Relaxed crystal structures

Y3SiO5N (Cmc21), relaxed in r2SCAN:
{"group": "Cmc2_1", "cell": {"a": 8.799, "b": 11.171, "c": 5.291}, "sites": [["Y", "4a", 0, 0.1013, 0], ["Y", "8b", 0.1869, 0.4009, 0.0384], ["Si", "4a", 0, 0.3068, 0.5882], ["O", "4a", 0, 0.2829, 0.2769], ["N", "4a", 0, 0.4481, 0.7017], ["O", "8b", 0.1463, 0.2372, 0.7278], ["O", "8b", 0.1584, 0.0145, 0.2741]]}

YSc2AlO6 (Cmc21), relaxed in r2SCAN:
{"group": "Cmc2_1", "cell": {"a": 8.349, "b": 10.745, "c": 5.176}, "sites": [["Y", "4a", 0, 0.1098, 0], ["Sc", "8b", 0.1917, 0.399, 0.0473], ["Al", "4a", 0, 0.3086, 0.5733], ["O", "4a", 0, 0.2966, 0.2334], ["O", "4a", 0, 0.4553, 0.7284], ["O", "8b", 0.1625, 0.2357, 0.7303], ["O", "8b", 0.1707, 0.0159, 0.2789]]}

LaY2SiO5N (Cmc21), relaxed in r2SCAN:
{"group": "Cmc2_1", "cell": {"a": 8.822, "b": 11.53, "c": 5.42}, "sites": [["La", "4a", 0, 0.1115, 0], ["Y", "8b", 0.1856, 0.4038, 0.0248], ["Si", "4a", 0, 0.3137, 0.5712], ["O", "4a", 0, 0.2975, 0.2648], ["N", "4a", 0, 0.4487, 0.6953], ["O", "8b", 0.1496, 0.2443, 0.6914], ["O", "8b", 0.1648, 0.0072, 0.2699]]}

CaLaAl2O5F (Cmc21), relaxed in r2SCAN:
{"group": "Cmc2_1", "cell": {"a": 7.693, "b": 7.426, "c": 7.535}, "sites": [["Ca", "4a", 0, 0.9857, 0.25], ["La", "4a", 0, 0.4976, 0.2516], ["Al", "8b", 0.2686, 0.2537, -0.0018], ["F", "4a", 0, 0.217, 0.032], ["O", "4a", 0, 0.2181, 0.4643], ["O", "8b", 0.283, -0.0005, 0.0022], ["O", "8b", 0.284, 0.2552, 0.2515]]}

SrLaAl2O5F (Cmcm), relaxed in r2SCAN:
{"group": "Cmcm", "cell": {"a": 7.708, "b": 7.539, "c": 7.58}, "sites": [["Sr", "4a", 0, 0, 0], ["La", "4b", 0, 0.5, 0], ["Al", "8g", 0.2323, 0.2488, 0.25], ["O", "4c", 0, 0.2389, 0.25], ["O", "8d", 0.25, 0.25, 0], ["O", "8g", 0.2268, 0.5021, 0.25], ["F", "4c", 0, 0.767, 0.25]]}

SrLaSc2O5F (Cmc21), relaxed in r2SCAN:
{"group": "Cmc2_1", "cell": {"a": 8.166, "b": 8.153, "c": 8.09}, "sites": [["La", "4a", 0, 0.9879, 0.25], ["Sr", "4a", 0, 0.5182, 0.2439], ["Sc", "8b", 0.2646, 0.2482, -0.0072], ["F", "4a", 0, 0.2992, 0.0393], ["O", "4a", 0, 0.2923, 0.4407], ["O", "8b", 0.1919, 0.0028, 0.0001], ["O", "8b", 0.3081, 0.2527, 0.2472]]}

Tm2YSiO5N (Cmc21), relaxed in r2SCAN:
{"group": "Cmc2_1", "cell": {"a": 8.648, "b": 11.049, "c": 5.246}, "sites": [["Y", "4a", 0, 0.1032, 0], ["Tm", "8b", 0.1861, 0.4023, 0.0377], ["Si", "4a", 0, 0.3083, 0.585], ["O", "4a", 0, 0.2855, 0.2704], ["N", "4a", 0, 0.4502, 0.703], ["O", "8b", 0.1494, 0.2379, 0.7233], ["O", "8b", 0.1611, 0.0139, 0.2739]]}

Tm2YSiO5N (Cc), relaxed in r2SCAN:
{"group": "Cc", "cell": {"a": 8.722, "b": 10.931, "c": 5.289, "beta": 88.69}, "sites": [["Y", "4a", 0.004, 0.1057, 0], ["Tm", "4a", 0.1993, 0.3918, 0.0368], ["Tm", "4a", 0.8043, 0.3944, 0.0486], ["Si", "4a", 0.0089, 0.3082, 0.5847], ["O", "4a", 1.0035, 0.2948, 0.2714], ["O", "4a", 1.0008, 0.4546, 0.6745], ["N", "4a", 0.1559, 0.2434, 0.7345], ["O", "4a", 0.8517, 0.2479, 0.7211], ["O", "4a", 0.1641, 0.0191, 0.2763], ["O", "4a", 0.8409, 0.0068, 0.2787]]}
